Relaxed structures: P212121 As2O5(110) on I-42d SiO2(101)

1 cell of As2O5(110) on 4 of SiO2(101), with [001] along [10-1]; the film is strained by +1.5% and +1.1% in the plane and −0.5% along its normal. The learned potential PET-MAD placed the film on the substrate, for up to three pairs of terminations. DFT then relaxed up to 6 Å on each side of the interface, with the rest of the substrate held and the rest of the film rigid, and the same atoms of each slab alone.

The interface (40 As, 180 O and 40 Si atoms), relaxed in r2SCAN+rVV10:
260
Lattice="0 8.7825 0 -9.7713 0 0 0 0 56" pbc="T T F"
O -6.301 1.858 7.165
O -1.416 1.858 7.165
O -8.237 0.347 8.478
O -3.351 0.347 8.478
Si -6.86 1.29 8.46
Si -1.975 1.29 8.46
O -5.907 0.23 9.357
O -1.021 0.23 9.357
Si -9.273 8.667 9.549
Si -4.388 8.667 9.549
O -7.193 2.36 9.721
O -2.308 2.36 9.721
O -9.215 7.126 10.062
O -4.329 7.126 10.062
O -8.851 0.889 11.156
O -3.965 0.889 11.156
Si -7.548 2.092 11.228
Si -2.662 2.092 11.228
O -6.272 5.453 11.238
O -1.387 5.453 11.238
Si -5.048 6.504 11.391
Si -0.163 6.504 11.391
O -7.99 3.452 11.96
O -3.104 3.452 11.96
O -6.383 1.499 12.18
O -1.498 1.499 12.18
O -5.637 7.805 12.173
O -0.752 7.805 12.173
Si -7.429 4.955 12.279
Si -2.543 4.955 12.279
O -8.734 5.882 12.25
O -3.848 5.882 12.25
Si -5.133 0.527 12.364
Si -0.247 0.527 12.364
O -9.244 0.708 13.759
O -4.359 0.708 13.759
O -6.801 5.099 13.759
O -1.916 5.099 13.759
Si -4.886 0.629 15.282
Si 0 0.629 15.282
Si -7.329 5.02 15.282
Si -2.443 5.02 15.282
O -8.55 3.969 15.351
O -3.664 3.969 15.351
O -6.107 8.36 15.351
O -1.221 8.36 15.351
O -5.413 2.066 15.789
O -0.527 2.066 15.789
O -7.856 6.458 15.789
O -2.97 6.458 15.789
O -8.55 0.164 16.227
O -3.664 0.164 16.227
O -6.107 4.555 16.227
O -1.221 4.555 16.227
Si -4.886 3.504 16.297
Si 0 3.504 16.297
Si -7.329 7.895 16.297
Si -2.443 7.895 16.297
O -9.244 3.425 17.819
O -4.359 3.425 17.819
O -6.801 7.816 17.819
O -1.916 7.816 17.819
Si -4.886 3.347 19.341
Si 0 3.347 19.341
Si -7.329 7.738 19.341
Si -2.443 7.738 19.341
O -6.107 2.295 19.411
O -1.221 2.295 19.411
O -8.55 6.687 19.411
O -3.664 6.687 19.411
O -7.856 0.393 19.849
O -2.97 0.393 19.849
O -5.413 4.784 19.849
O -0.527 4.784 19.849
O -8.55 2.882 20.287
O -3.664 2.882 20.287
O -6.107 7.273 20.287
O -1.221 7.273 20.287
Si -7.329 1.831 20.357
Si -2.443 1.831 20.357
Si -4.886 6.222 20.357
Si 0 6.222 20.357
O -6.801 1.752 21.879
O -1.916 1.752 21.879
O -9.244 6.143 21.879
O -4.359 6.143 21.879
O -3.927 0.845 23.318
O -8.907 1.032 23.308
Si -7.498 1.846 23.343
Si -2.683 1.84 23.278
O -6.138 5.112 23.394
Si -4.911 6.14 23.389
Si -9.763 6.216 23.431
O -3.143 3.358 23.467
O -1.22 5.182 23.654
O -5.492 7.585 23.774
O -0.569 7.708 23.802
O -7.891 3.319 23.852
Si -5.095 0.257 24.307
O -6.404 1.193 24.32
Si -2.557 4.599 24.344
Si -0.136 0.366 24.382
Si -7.309 4.716 24.432
O -3.706 5.723 24.395
O -8.514 5.808 24.374
O -1.546 1.451 24.517
O -4.476 0.177 25.765
O -9.3 0.295 25.832
O -2.238 3.865 25.753
O -6.597 4.613 25.882
Si -1.726 2.416 26.216
O -7.711 2.504 26.733
O -0.281 2.423 26.757
O -5.108 2.535 26.752
Si -4.317 1.16 27.048
O -2.741 1.518 27.033
Si -6.448 3.424 26.982
Si -8.767 1.304 27.056
O -7.357 0.156 27.226
O -4.844 0.214 28.277
O -6.398 4.005 28.504
O -9.151 1.046 28.627
O -1.027 7.119 28.554
As -6.518 0.134 28.665
O -3.894 2.845 29.511
O -7.065 7.593 29.51
O -6.581 1.466 29.707
O -8.638 3.314 29.708
O -1.55 0.765 29.91
As -6.99 3.153 29.877
As -0.173 1.864 29.957
O -1.194 3.251 30.021
As -1.399 7.779 29.98
O -5.2 6.116 30.226
O -2.998 7.519 30.519
As -2.867 3.29 30.685
O -2.743 4.992 30.984
O -0.124 7.568 31.146
O -6.077 3.375 31.235
As -6.522 7.099 31.2
O -9.05 1.399 31.313
As -3.947 6.271 31.465
O -7.345 5.628 31.557
O -5.115 7.705 31.975
O -7.554 8.273 32.015
O -2.9 2.331 32.082
As -9.283 8.699 32.435
O -4.784 5.069 32.583
O -8.098 3.657 32.742
As -6.446 4.485 32.715
O -1.23 0.415 32.758
O -2.916 6.709 32.933
O -0.739 2.984 33.465
O -9.415 7.34 33.634
As -2.07 1.716 33.669
O -3.565 0.64 33.789
O -8.539 1.017 33.755
O -5.824 3.096 33.78
As -8.883 2.685 33.892
O -6.899 5.577 34.018
As -3.504 7.745 34.147
O -3.002 3.121 34.504
O -5.106 7.418 34.549
As -4.605 3.338 34.96
O -1.342 1.252 35.262
As -8.98 7.157 35.261
O -2.283 7.494 35.312
O -8.361 3.049 35.446
O -4.543 4.995 35.384
O -9.385 5.497 35.411
As -6.038 6.095 35.466
O -7.335 7.434 35.633
O -5.147 2.292 36.178
O -9.721 8.176 36.383
As -1.732 0 36.503
O -6.928 4.919 36.504
O -3.453 0.463 36.738
As -8.637 4.396 36.685
O -0.607 3.761 36.782
O -5.204 6.744 36.964
O -3 2.99 37.517
As -4.306 1.704 37.724
O -1.937 7.389 37.71
O -5.786 0.619 37.815
O -1.056 1.089 37.806
O -8.083 3.066 37.847
As -1.363 2.763 37.92
O -9.04 5.582 37.974
As -5.756 7.742 38.206
O -5.251 3.121 38.552
O -7.355 7.418 38.597
As -6.854 3.338 39.008
O -3.591 1.252 39.309
As -1.458 7.157 39.309
O -6.793 4.995 39.432
O -4.532 7.494 39.359
O -0.838 3.049 39.494
O -1.862 5.497 39.459
As -8.287 6.095 39.513
O -9.584 7.434 39.681
O -7.396 2.292 40.226
O -2.199 8.176 40.431
As -3.981 0 40.551
O -9.177 4.919 40.551
As -1.115 4.396 40.733
O -5.702 0.463 40.785
O -2.856 3.761 40.83
O -7.453 6.744 41.012
O -5.249 2.99 41.565
As -6.555 1.704 41.772
O -4.186 7.389 41.758
O -8.035 0.619 41.863
O -3.305 1.089 41.854
O -0.561 3.066 41.895
As -3.612 2.763 41.968
O -1.518 5.582 42.022
As -8.005 7.742 42.254
O -7.5 3.121 42.6
O -9.604 7.418 42.645
As -9.103 3.338 43.056
O -5.876 1.245 43.362
O -4.056 5.433 43.431
As -3.722 7.117 43.353
O -6.804 7.482 43.442
O -9.055 4.99 43.484
O -3.155 2.966 43.572
As -0.77 6.061 43.564
O -2.074 7.353 43.782
O -9.663 2.29 44.223
O -4.459 8.183 44.428
O -1.618 4.799 44.515
As -6.24 0 44.636
As -3.336 4.348 44.739
O -7.969 0.481 44.847
O -5.165 3.842 44.955
O -9.748 6.666 45.173
O -0.741 0.607 45.622
As -8.954 1.69 45.773
O -7.569 2.953 45.799
O -5.503 1.127 45.914
O -3.675 5.749 45.855
O -6.356 7.486 45.913
As -5.888 2.775 46.039
O -2.91 3.157 46.026
As -0.473 7.853 46.252
O -0.055 3.051 46.618
As -1.649 3.263 47.247
O -1.814 7.477 47.235
O -8.822 8.198 47.249
O -8.74 0.851 47.418
O -1.524 5.027 47.439
As -2.981 6.079 47.38
As -5.854 7.41 47.56
O -5.495 3.109 47.659
O -6.213 5.684 47.683
O -4.106 7.427 47.704
O -2.056 2.369 48.512
O -3.737 5.033 48.595
O -6.461 8.377 48.684
As -5.441 4.522 48.797

The strained slab of P212121 As2O5(110) alone (40 As and 100 O atoms), relaxed in r2SCAN+rVV10:
140
Lattice="0 8.7825 0 -9.7713 0 0 0 0 34.56" pbc="T T F"
O -7.81 1.465 6.612
O -7.405 5.403 7.523
O -2.663 0.098 7.949
As -7.809 1.334 8.195
O -5.154 4.261 8.342
O -2.628 2.821 8.714
O -0.114 5.049 8.697
As -7.057 4.52 8.8
O -8.749 8.715 8.797
O -6.256 0.878 8.975
O -7.796 2.926 9.083
As -2.41 1.061 9.192
As -3.768 3.974 9.263
O -2.856 5.402 9.537
As -1.056 5.537 9.896
O -0.866 1.132 9.953
O -1.129 7.29 10.115
O -3.665 0.949 10.402
O -7.063 5.015 10.431
O -6.152 7.582 10.537
As -9.546 8.462 10.48
As -6.548 0.449 10.616
O -4.49 3.469 10.704
O -8.168 0.804 11.041
O -8.638 6.97 11.142
O -0.8 4.538 11.27
O -5.801 1.512 11.661
As -7.002 6.423 11.68
As -4.035 2.07 11.763
O -2.348 2.584 11.886
O -5.261 5.8 11.934
O -0.567 8.732 12.131
O -2.862 5.12 12.668
As -1.516 3.862 12.83
O -3.771 0.672 12.867
O -0.022 2.746 12.912
O -7.641 5.162 12.86
O -6.663 7.665 13.027
O -4.731 3.115 13.11
As -4.485 4.812 13.058
As -0.085 1.077 13.308
O -8.259 0.739 13.707
O -0.593 5.224 13.662
As -8.761 5.441 14.117
As -4.385 0.478 14.418
O -2.252 3.355 14.419
O -1.312 0.815 14.469
O -8.822 7.098 14.542
O -5.005 5.152 14.604
O -3.981 7.6 14.569
As -7.327 8.199 14.623
O -6.03 0.755 14.791
O -8.218 4.395 15.336
O -3.644 1.497 15.541
As -1.862 2.104 15.66
O -6.438 7.022 15.661
As -4.728 6.499 15.842
O -0.141 2.566 15.895
O -2.987 5.865 15.94
O -8.162 0.065 16.122
O -0.594 5.094 16.674
O -1.657 0.71 16.868
As -9.059 3.808 16.882
O -7.579 2.723 16.973
O -2.538 3.192 16.963
O -5.283 5.169 17.004
As -2.231 4.867 17.078
O -4.325 7.686 17.132
As -7.609 1.063 17.364
O -8.115 5.224 17.71
O -6.01 0.739 17.755
As -6.512 5.441 18.165
As -2.136 0.478 18.466
O -8.834 0.815 18.517
O -0.003 3.355 18.467
O -6.573 7.098 18.59
O -1.732 7.6 18.617
O -2.756 5.152 18.651
As -5.078 8.199 18.671
O -3.781 0.755 18.839
O -5.969 4.395 19.384
O -1.395 1.497 19.589
As -9.385 2.104 19.708
O -4.189 7.022 19.709
O -7.663 2.566 19.943
As -2.479 6.499 19.89
O -0.739 5.865 19.988
O -5.913 0.065 20.17
O -8.116 5.094 20.722
O -9.18 0.71 20.916
As -6.81 3.808 20.93
O -5.33 2.723 21.021
O -0.289 3.192 21.011
As -9.754 4.867 21.126
O -3.034 5.169 21.052
O -2.076 7.686 21.18
As -5.36 1.063 21.412
O -3.761 0.739 21.802
O -5.866 5.224 21.758
As -4.263 5.441 22.213
As -9.644 0.439 22.511
O -7.489 3.349 22.52
O -6.561 0.803 22.599
O -4.31 7.093 22.642
O -9.309 7.537 22.588
O -0.44 5.07 22.73
As -2.824 8.164 22.722
O -1.52 0.673 22.94
O -3.703 4.393 23.38
O -8.907 1.504 23.586
O -1.976 6.902 23.673
As -7.125 2.103 23.794
As -0.258 6.452 23.897
O -5.397 2.584 24.005
O -8.2 5.945 24.112
O -3.617 8.77 24.331
O -2.853 2.711 24.78
As -4.411 3.793 24.931
O -5.797 5.057 24.957
O -9.69 7.852 25.013
O -7.01 0.807 25.07
O -7.862 3.231 25.072
As -7.477 4.879 25.197
O -0.684 5.261 25.184
As -3.121 1.174 25.409
O -3.54 5.155 25.776
O -1.78 0.798 26.393
O -4.544 1.52 26.407
As -1.945 5.367 26.405
As -0.613 8.183 26.537
O -4.625 2.955 26.576
O -2.07 7.131 26.597
As -7.512 0.732 26.718
O -7.87 5.212 26.817
O -7.153 7.787 26.841
O -9.26 0.748 26.862
O -1.539 4.473 27.669
O -6.904 1.698 27.842
O -9.628 7.136 27.753
As -7.925 6.626 27.954

The interface (40 As, 180 O and 40 Si atoms), relaxed in r2SCAN+rVV10:
260
Lattice="0 8.7825 0 -9.7713 0 0 0 0 53.76" pbc="T T F"
O -6.796 2.514 6.696
O -1.91 2.514 6.696
Si -7.369 2.222 8.088
Si -2.483 2.222 8.088
O -8.608 1.141 8.265
O -3.722 1.141 8.265
O -6.225 5.538 8.297
O -1.339 5.538 8.297
Si -5.154 6.591 8.751
Si -0.268 6.591 8.751
O -5.521 8.094 8.786
O -0.635 8.094 8.786
O -8.03 3.575 8.873
O -3.144 3.575 8.873
O -8.594 6.148 9.123
O -3.708 6.148 9.123
Si -4.936 0.843 9.244
Si -0.05 0.843 9.244
O -6.236 1.757 9.234
O -1.35 1.757 9.234
Si -7.444 4.968 9.263
Si -2.558 4.968 9.263
O -6.816 5.136 10.742
O -1.931 5.136 10.742
O -9.269 0.658 10.756
O -4.383 0.658 10.756
Si -4.886 0.629 12.289
Si 0 0.629 12.289
Si -7.329 5.02 12.289
Si -2.443 5.02 12.289
O -8.55 3.969 12.359
O -3.664 3.969 12.359
O -6.107 8.36 12.359
O -1.221 8.36 12.359
O -5.413 2.066 12.797
O -0.527 2.066 12.797
O -7.856 6.458 12.797
O -2.97 6.458 12.797
O -8.55 0.164 13.235
O -3.664 0.164 13.235
O -6.107 4.555 13.235
O -1.221 4.555 13.235
Si -4.886 3.504 13.304
Si 0 3.504 13.304
Si -7.329 7.895 13.304
Si -2.443 7.895 13.304
O -9.244 3.425 14.827
O -4.359 3.425 14.827
O -6.801 7.816 14.827
O -1.916 7.816 14.827
Si -4.886 3.347 16.349
Si 0 3.347 16.349
Si -7.329 7.738 16.349
Si -2.443 7.738 16.349
O -6.107 2.295 16.419
O -1.221 2.295 16.419
O -8.55 6.687 16.419
O -3.664 6.687 16.419
O -7.856 0.393 16.857
O -2.97 0.393 16.857
O -5.413 4.784 16.857
O -0.527 4.784 16.857
O -8.55 2.882 17.295
O -3.664 2.882 17.295
O -6.107 7.273 17.295
O -1.221 7.273 17.295
Si -7.329 1.831 17.364
Si -2.443 1.831 17.364
Si -4.886 6.222 17.364
Si 0 6.222 17.364
O -6.801 1.752 18.887
O -1.916 1.752 18.887
O -9.244 6.143 18.887
O -4.359 6.143 18.887
Si -7.329 1.673 20.409
Si -2.443 1.673 20.409
Si -4.886 6.065 20.409
Si 0 6.065 20.409
O -8.55 0.622 20.479
O -3.664 0.622 20.479
O -6.107 5.013 20.479
O -1.221 5.013 20.479
O -7.856 3.111 20.917
O -2.97 3.111 20.917
O -5.413 7.502 20.917
O -0.527 7.502 20.917
O -6.099 1.236 21.337
Si -4.909 0.157 21.396
O -1.214 1.197 21.361
Si -7.334 4.547 21.395
O -8.547 5.604 21.352
O -3.675 5.585 21.356
Si -9.76 0.141 21.457
Si -2.425 4.571 21.477
O -6.781 4.426 22.895
O -4.523 8.71 22.916
O -1.837 4.751 22.995
O -9.24 8.706 22.979
O -4.428 2.113 24.321
Si -7.065 5.068 24.331
O -7.069 6.681 24.264
Si -4.313 0.51 24.382
O -9.418 2.035 24.367
Si -9.164 0.435 24.513
Si -2.138 4.928 24.604
O -2.782 0.174 24.715
O -3.586 4.373 24.846
O -8.453 4.492 24.912
O -2.046 6.447 25.236
O -7.77 0.104 25.28
Si -4.826 3.389 25.284
O -5.851 4.696 25.297
Si -9.445 3.311 25.363
O -1.125 3.959 25.433
O -5.251 8.408 25.395
O -6.415 2.392 25.512
Si -6.699 7.694 25.473
O -0.428 8.488 25.507
Si -1.942 8.006 25.685
O -8.89 2.567 26.77
O -4.411 3.07 26.87
O -6.804 6.772 26.869
As -7.201 2.497 26.953
O -2.497 8.464 27.203
O -6.919 3.917 27.825
O -9.393 5.137 27.795
O -6.548 1.23 27.863
O -2.193 2.595 27.876
O -4.677 5.457 27.898
As -6.348 5.548 27.969
As -3.519 3.89 28.085
O -2.337 5.144 28.149
As -2.239 0.945 28.364
O -8.237 8.246 28.514
O -0.638 0.809 28.807
As -0.732 5.387 28.935
O -0.937 7.067 29.337
O -3.578 0.785 29.392
O -7.185 5.62 29.427
As -6.922 0.532 29.472
O -4.286 3.488 29.531
O -6.036 7.874 29.811
As -9.441 8.33 29.776
O -8.331 1.061 30.283
O -5.856 1.661 30.329
O -0.706 4.368 30.294
As -4.137 2.053 30.702
As -6.896 6.627 30.924
O -8.587 7.176 30.855
O -2.395 2.51 30.964
O -5.217 5.839 30.979
O -0.704 0.015 31.209
O -2.835 5.091 31.692
O -3.954 0.678 31.871
As -1.524 3.814 31.901
O -0.035 2.743 32.018
O -4.814 3.173 32
O -7.527 5.22 32.001
As -4.469 4.842 32.122
O -6.457 7.701 32.253
As -0.079 1.071 32.394
O -0.582 5.231 32.742
O -8.248 0.746 32.787
As -8.75 5.448 33.198
As -4.375 0.485 33.498
O -1.301 0.822 33.549
O -2.242 3.362 33.499
O -8.812 7.105 33.622
O -3.97 7.607 33.649
O -4.995 5.159 33.684
As -7.317 8.205 33.703
O -6.02 0.761 33.871
O -8.208 4.402 34.416
O -3.634 1.504 34.621
As -1.852 2.111 34.74
O -6.427 7.029 34.741
As -4.718 6.506 34.922
O -0.13 2.573 34.975
O -2.977 5.872 35.02
O -8.151 0.072 35.202
O -0.584 5.101 35.755
O -1.647 0.717 35.948
O -2.527 3.199 36.044
As -9.049 3.814 35.962
O -7.569 2.729 36.053
O -5.272 5.176 36.084
As -2.221 4.873 36.158
O -4.315 7.692 36.212
As -7.599 1.069 36.444
O -6 0.746 36.835
O -8.104 5.231 36.79
As -6.501 5.448 37.245
As -2.126 0.485 37.546
O -9.764 3.362 37.547
O -8.823 0.822 37.597
O -2.745 5.159 37.732
O -6.562 7.105 37.67
O -1.721 7.607 37.697
As -5.068 8.205 37.751
O -3.771 0.761 37.919
O -5.958 4.402 38.464
O -1.385 1.504 38.669
As -9.374 2.111 38.788
O -4.178 7.029 38.789
O -7.653 2.573 39.023
As -2.469 6.506 38.97
O -0.728 5.872 39.068
O -5.902 0.072 39.25
O -8.106 5.101 39.802
O -9.169 0.717 39.996
As -6.8 3.814 40.01
O -5.32 2.729 40.101
O -0.278 3.199 40.091
O -3.023 5.176 40.132
As -9.743 4.873 40.206
O -2.066 7.692 40.26
As -5.35 1.069 40.492
O -5.855 5.231 40.838
O -3.75 0.746 40.883
As -4.252 5.448 41.293
As -9.633 0.445 41.591
O -7.479 3.355 41.6
O -6.551 0.81 41.679
O -4.3 7.1 41.722
O -9.299 7.544 41.669
O -0.429 5.076 41.81
As -2.813 8.171 41.802
O -1.51 0.68 42.02
O -3.692 4.4 42.461
O -8.896 1.511 42.666
O -1.966 6.909 42.753
As -7.115 2.11 42.874
As -0.247 6.458 42.977
O -5.386 2.591 43.085
O -8.19 5.952 43.192
O -3.607 8.776 43.411
O -2.843 2.717 43.86
As -4.401 3.8 44.011
O -5.786 5.064 44.037
O -9.68 7.859 44.093
O -6.999 0.814 44.151
O -7.852 3.237 44.152
As -7.467 4.886 44.277
O -0.674 5.268 44.264
As -3.11 1.181 44.489
O -3.529 5.161 44.856
O -1.77 0.805 45.473
O -4.534 1.526 45.487
As -1.934 5.373 45.485
As -0.602 8.19 45.617
O -4.615 2.962 45.656
O -2.06 7.137 45.677
As -7.501 0.738 45.798
O -9.249 0.755 45.942
O -7.86 5.219 45.897
O -7.142 7.794 45.921
O -1.528 4.479 46.749
O -9.618 7.143 46.833
O -6.894 1.705 46.922
As -7.914 6.632 47.035
